Relaxed crystal structures

Na3Pd (Pnma), relaxed in r2SCAN:
{"group": "Pnma", "cell": {"a": 8.148, "b": 8.879, "c": 5.675}, "sites": [["Na", "4c", 0.0256, 0.25, 0.9092], ["Na", "8d", 0.1694, 0.062, 0.3862], ["Pd", "4c", 0.873, 0.25, 0.4255]]}

Na4SrPd (Cmcm), relaxed in r2SCAN:
{"group": "Cmcm", "cell": {"a": 4.201, "b": 44.192, "c": 4.434}, "sites": [["Pd", "4c", 0, 0.0189, 0.25], ["Sr", "4c", 0, 0.4642, 0.25], ["Na", "4c", 0, 0.0897, 0.25], ["Na", "4c", 0, 0.3629, 0.25], ["Na", "4c", 0, 0.1818, 0.25], ["Na", "4c", 0, 0.273, 0.25]]}

Na4CaPd (Cmcm), relaxed in r2SCAN:
{"group": "Cmcm", "cell": {"a": 3.942, "b": 46.981, "c": 4.26}, "sites": [["Pd", "4c", 0, 0.0187, 0.25], ["Ca", "4c", 0, 0.4684, 0.25], ["Na", "4c", 0, 0.0829, 0.25], ["Na", "4c", 0, 0.3681, 0.25], ["Na", "4c", 0, 0.1794, 0.25], ["Na", "4c", 0, 0.2736, 0.25]]}

Na8CaPd (Cmcm), relaxed in r2SCAN:
{"group": "Cmcm", "cell": {"a": 4.014, "b": 81.136, "c": 4.251}, "sites": [["Pd", "4c", 0, 0.0107, 0.25], ["Ca", "4c", 0, 0.4818, 0.25], ["Na", "4c", 0, 0.0477, 0.25], ["Na", "4c", 0, 0.4243, 0.25], ["Na", "4c", 0, 0.1025, 0.25], ["Na", "4c", 0, 0.3709, 0.25], ["Na", "4c", 0, 0.1558, 0.25], ["Na", "4c", 0, 0.3173, 0.25], ["Na", "4c", 0, 0.2095, 0.25], ["Na", "4c", 0, 0.2635, 0.25]]}

Na8CaPd (Cmcm), relaxed in revTPSS:
{"group": "Cmcm", "cell": {"a": 3.966, "b": 81.075, "c": 4.277}, "sites": [["Pd", "4c", 0, 0.0104, 0.25], ["Ca", "4c", 0, 0.4818, 0.25], ["Na", "4c", 0, 0.0478, 0.25], ["Na", "4c", 0, 0.4246, 0.25], ["Na", "4c", 0, 0.1024, 0.25], ["Na", "4c", 0, 0.3708, 0.25], ["Na", "4c", 0, 0.156, 0.25], ["Na", "4c", 0, 0.3172, 0.25], ["Na", "4c", 0, 0.2097, 0.25], ["Na", "4c", 0, 0.2634, 0.25]]}

Na8PdGa (P4/nmm), relaxed in r2SCAN:
{"group": "P4/nmm", "origin": 2, "cell": {"a": 4.175, "c": 37.194}, "sites": [["Ga", "2a", 0.75, 0.25, 0], ["Pd", "2c", 0.25, 0.25, 0.0378], ["Na", "2c", 0.25, 0.25, 0.9355], ["Na", "2c", 0.25, 0.25, 0.1189], ["Na", "2c", 0.25, 0.25, 0.8209], ["Na", "2c", 0.25, 0.25, 0.2367], ["Na", "2c", 0.25, 0.25, 0.7054], ["Na", "2c", 0.25, 0.25, 0.3534], ["Na", "2c", 0.25, 0.25, 0.5878], ["Na", "2c", 0.25, 0.25, 0.4709]]}

K2Na6PdGa (P4/nmm), no spin, relaxed in r2SCAN:
{"group": "P4/nmm", "origin": 2, "cell": {"a": 4.305, "c": 42.239}, "sites": [["Ga", "2a", 0.75, 0.25, 0], ["Pd", "2c", 0.25, 0.25, 0.0309], ["Na", "2c", 0.25, 0.25, 0.9456], ["Na", "2c", 0.25, 0.25, 0.1011], ["Na", "2c", 0.25, 0.25, 0.8475], ["Na", "2c", 0.25, 0.25, 0.2005], ["Na", "2c", 0.25, 0.25, 0.7507], ["Na", "2c", 0.25, 0.25, 0.297], ["K", "2c", 0.25, 0.25, 0.634], ["K", "2c", 0.25, 0.25, 0.4553]]}

K2Na6PdGa (P4/nmm), relaxed in r2SCAN:
{"group": "P4/nmm", "origin": 2, "cell": {"a": 4.298, "c": 42.544}, "sites": [["Ga", "2a", 0.75, 0.25, 0], ["Pd", "2c", 0.25, 0.25, 0.0307], ["Na", "2c", 0.25, 0.25, 0.9459], ["Na", "2c", 0.25, 0.25, 0.1001], ["Na", "2c", 0.25, 0.25, 0.8491], ["Na", "2c", 0.25, 0.25, 0.1991], ["Na", "2c", 0.25, 0.25, 0.7516], ["Na", "2c", 0.25, 0.25, 0.297], ["K", "2c", 0.25, 0.25, 0.6338], ["K", "2c", 0.25, 0.25, 0.4555]]}

K2Na6PdGa (P4/nmm), relaxed in r2SCAN:
{"group": "P4/nmm", "origin": 2, "cell": {"a": 4.236, "c": 43.48}, "sites": [["Pd", "2a", 0.75, 0.25, 0], ["Ga", "2c", 0.25, 0.25, 0.0316], ["Na", "2c", 0.25, 0.25, 0.947], ["Na", "2c", 0.25, 0.25, 0.1046], ["Na", "2c", 0.25, 0.25, 0.8457], ["Na", "2c", 0.25, 0.25, 0.2026], ["Na", "2c", 0.25, 0.25, 0.749], ["Na", "2c", 0.25, 0.25, 0.2989], ["K", "2c", 0.25, 0.25, 0.6324], ["K", "2c", 0.25, 0.25, 0.4557]]}
